Relaxed surfaces of Cd2CuZnS4 (I-42m)

Miller indices refer to the conventional cell with roughly a = 5.6 Å, c = 11.2 Å. A slab's termination, or an adsorbate's site, needn't be the most stable one. Unless it was free, the lattice is the bulk crystal's, which may come from another functional.

A (110) slab (8 Cd, 4 Cu, 16 S and 4 Zn atoms), relaxed in r2SCAN with the first 16 atoms held:
32
Lattice="6.7695 0 0 2.072 6.4446 0 0 0 28.3658" pbc="T T F"
Cd 3.384 -0.001 11.203
S 3.461 2.523 11.179
Cd 1.035 3.222 11.203
S 7.882 5.745 11.226
Cu 0 0 13.197
S 6.569 2.295 13.197
Zn 4.419 3.221 13.197
S 4.195 5.551 13.197
Cd 3.384 -0.001 15.192
S 3.461 2.523 15.216
Cd 1.035 3.222 15.192
S 7.882 5.745 15.168
S 6.544 2.329 17.187
Cu 4.421 3.222 17.187
S 4.22 5.517 17.187
Zn 8.839 6.443 17.187
S 3.622 2.64 7.107
S 7.966 5.806 7.094
Cd 3.675 0.239 7.624
Cd 1.352 3.425 7.624
S 6.549 2.327 9.184
Cu 4.395 3.204 9.161
S 4.22 5.522 9.184
Zn 8.819 6.428 9.156
S 3.333 2.43 19.055
S 7.827 5.705 19.175
Cd 7.7 3.168 19.316
Cd 5.373 6.361 19.316
Cu 0.268 0.196 20.748
Zn 4.58 3.338 20.705
S 6.449 2.238 21.299
S 4.104 5.455 21.299

A (102) slab (24 Cd, 12 Cu, 48 S and 12 Zn atoms), relaxed in r2SCAN:
96
Lattice="11.2807 0 0 0.005 15.7149 0 0 0 24.4762" pbc="T T F"
S 1.508 15.523 7.031
S 7.148 15.523 7.031
S 1.712 7.736 7.196
S 7.353 7.736 7.196
S 1.384 3.965 7.307
S 7.025 3.965 7.307
S 1.235 11.901 7.311
S 6.876 11.901 7.311
Cd 2.573 1.877 7.744
Cd 8.214 1.877 7.744
Cu 2.464 5.793 7.796
Cu 8.104 5.793 7.796
Cd 2.565 9.948 7.832
Cd 8.205 9.948 7.832
Zn 2.526 13.678 7.794
Zn 8.167 13.678 7.794
Cd 0.118 7.736 9.142
Cd 5.758 7.736 9.142
Cd 0.076 15.599 9.112
Cd 5.716 15.599 9.112
Zn 0.053 3.85 9.185
Zn 5.693 3.85 9.185
S 4.232 5.708 9.158
S 9.872 5.708 9.158
Cu 0.063 11.633 9.242
Cu 5.703 11.633 9.242
S 4.301 13.497 9.182
S 9.941 13.497 9.182
S 4.326 1.973 9.468
S 9.967 1.973 9.468
S 4.347 9.822 9.524
S 9.987 9.822 9.524
S 1.466 3.648 11.083
S 7.107 3.648 11.083
S 1.484 11.493 11.081
S 7.125 11.493 11.081
Cu 2.858 1.806 11.27
Cu 8.498 1.806 11.27
Cd 2.884 5.743 11.319
Cd 8.524 5.743 11.319
Cd 2.893 13.599 11.311
Cd 8.533 13.599 11.311
S 1.464 15.679 11.275
S 7.104 15.679 11.275
S 1.398 7.789 11.374
S 7.038 7.789 11.374
Zn 2.869 9.603 11.358
Zn 8.51 9.603 11.358
S 4.222 1.603 13.094
S 9.862 1.603 13.094
Zn 0.058 15.502 13.113
Zn 5.698 15.502 13.113
Cd 0.061 3.653 13.157
Cd 5.701 3.653 13.157
Cu 0.031 7.587 13.201
Cu 5.672 7.587 13.201
S 4.275 9.428 13.196
S 9.916 9.428 13.196
Cd 0.07 11.505 13.16
Cd 5.711 11.505 13.16
S 4.282 5.746 13.398
S 9.922 5.746 13.398
S 4.309 13.615 13.387
S 9.949 13.615 13.387
S 1.536 15.288 14.944
S 7.177 15.288 14.944
S 1.497 7.423 15.009
S 7.137 7.423 15.009
Cu 2.887 13.472 15.228
Cu 8.527 13.472 15.228
Cd 2.938 1.661 15.326
Cd 8.578 1.661 15.326
S 1.412 3.683 15.315
S 7.052 3.683 15.315
Zn 2.868 5.551 15.299
Zn 8.508 5.551 15.299
S 1.479 11.615 15.288
S 7.119 11.615 15.288
Cd 2.888 9.509 15.362
Cd 8.529 9.509 15.362
Cd 5.393 15.177 16.638
Cd 11.033 15.177 16.638
Cu 5.283 3.646 16.676
Cu 10.924 3.646 16.676
Cd 5.392 7.526 16.738
Cd 11.032 7.526 16.738
Zn 5.342 11.445 16.678
Zn 10.983 11.445 16.678
S 4.178 5.45 17.189
S 9.819 5.45 17.189
S 4.06 13.227 17.164
S 9.7 13.227 17.164
S 4.549 1.685 17.257
S 10.19 1.685 17.257
S 4.321 9.6 17.441
S 9.961 9.6 17.441

A (211) slab (20 Cd, 10 Cu, 40 S and 10 Zn atoms), relaxed in r2SCAN with the first 30 atoms held:
80
Lattice="10.4633 0 0 0.3635 13.5361 0 0 0 26.3013" pbc="T T F"
Zn 8.942 0.043 10.876
Zn 9.124 6.811 10.876
S 9.862 2.166 11.231
S 10.044 8.934 11.231
Cd 5.233 1.176 11.49
Cd 5.414 7.944 11.49
S 5.954 3.581 11.739
S 6.135 10.349 11.739
Cu 1.522 2.31 12.105
Cu 1.704 9.078 12.105
S 2.404 4.408 12.445
S 2.586 11.176 12.445
Cd 8.274 3.446 12.719
Cd 8.456 10.214 12.719
S 8.98 5.851 13.006
S 9.161 12.619 13.006
Zn 4.563 4.582 13.333
Zn 4.744 11.35 13.333
S 5.482 6.705 13.689
S 5.664 13.473 13.689
Cd 0.853 5.716 13.948
Cd 1.035 12.484 13.948
S 1.392 1.352 14.196
S 1.574 8.12 14.196
Cu 7.424 0.081 14.563
Cu 7.606 6.849 14.563
S 8.306 2.18 14.903
S 8.488 8.948 14.903
Cd 3.713 1.217 15.177
Cd 3.895 7.985 15.177
S 1.051 2.356 7.237
S 1.233 9.124 7.237
S 7.48 3.721 7.805
S 7.661 10.489 7.805
Cu 0.408 0.567 8.163
Cu 0.59 7.335 8.163
Cd 7.025 1.535 8.454
Cd 7.207 8.304 8.454
S 4.089 4.369 8.617
S 4.271 11.137 8.617
Zn 2.723 2.593 8.717
Zn 2.904 9.361 8.717
Cd 9.808 3.329 8.848
Cd 9.99 10.097 8.848
S 10.539 5.697 9.418
S 10.721 12.465 9.418
Cu 6.143 4.319 9.577
Cu 6.324 11.087 9.577
S 6.952 6.548 9.996
S 7.134 13.316 9.996
Cd 2.517 5.57 10.18
Cd 2.699 12.339 10.18
S 2.896 1.258 10.572
S 3.078 8.026 10.572
S 4.538 3.551 15.383
S 4.72 10.319 15.383
Zn 10.466 2.407 15.792
Zn 10.647 9.175 15.792
S 1.011 4.509 16.227
S 1.193 11.277 16.227
Cd 6.823 3.523 16.428
Cd 7.005 10.291 16.428
S 7.53 5.943 16.779
S 7.712 12.711 16.779
Cu 3.195 4.392 16.998
Cu 3.377 11.16 16.998
Cd 9.99 6.189 17.248
Cd 10.172 12.957 17.248
S 3.782 6.622 17.365
S 3.964 13.39 17.365
Zn 5.728 0.432 17.719
Zn 5.91 7.2 17.719
S 10.332 1.668 18.047
S 10.514 8.436 18.047
Cd 2.287 1.759 18.281
Cd 2.469 8.527 18.281
S 5.955 2.488 18.686
S 6.136 9.257 18.686
S 4.066 3.398 18.93
S 4.248 10.166 18.93

A (114) slab (12 Cd, 6 Cu, 24 S and 6 Zn atoms, net moment 0.3 μB), relaxed in r2SCAN with the first 16 atoms held:
48
Lattice="7.9749 0 0 3.9875 9.6737 0 0 0 27.0961" pbc="T T F"
S 6.002 6.104 11.702
S 9.948 6.104 11.702
Cd 1.994 3.585 11.848
Cd 5.981 3.585 11.848
Zn 3.987 0.395 12.974
Cu 7.975 0.393 12.977
S 3.987 2.729 13.138
S 7.975 2.69 13.112
S 5.96 9.394 13.958
S 9.989 9.394 13.958
Cd 5.981 6.876 14.104
Cd 9.969 6.876 14.104
Cu 3.987 3.683 15.233
Zn 7.975 3.685 15.23
S 3.987 5.98 15.368
S 7.975 6.019 15.394
S 5.039 9.458 7.116
S 10.911 9.458 7.116
Cd 5.848 7.238 7.852
Cd 10.101 7.238 7.852
S 7.975 6.179 8.374
S 3.987 5.854 8.577
Zn 7.975 3.973 8.925
Cu 3.987 3.684 9.064
S 1.948 2.913 9.343
S 6.027 2.913 9.343
Cd 1.88 0.42 9.627
Cd 6.095 0.42 9.627
S 7.975 9.223 10.68
Zn 3.987 6.756 10.801
Cu 7.975 6.907 10.799
S 3.987 9.088 10.907
Cd 2.002 0.583 16.301
Cd 5.973 0.583 16.301
S 2.019 3.094 16.267
S 5.955 3.094 16.267
S 3.987 9.238 17.443
S 7.975 9.231 17.532
Cu 7.975 6.675 17.58
Zn 3.987 6.85 17.555
S 6.003 6.391 18.544
S 9.947 6.391 18.544
Cu 7.975 1.165 18.834
Cd 1.962 3.916 18.778
Cd 6.013 3.916 18.778
Zn 3.987 1.165 18.955
S 7.975 2.905 19.998
S 3.987 2.981 20.048
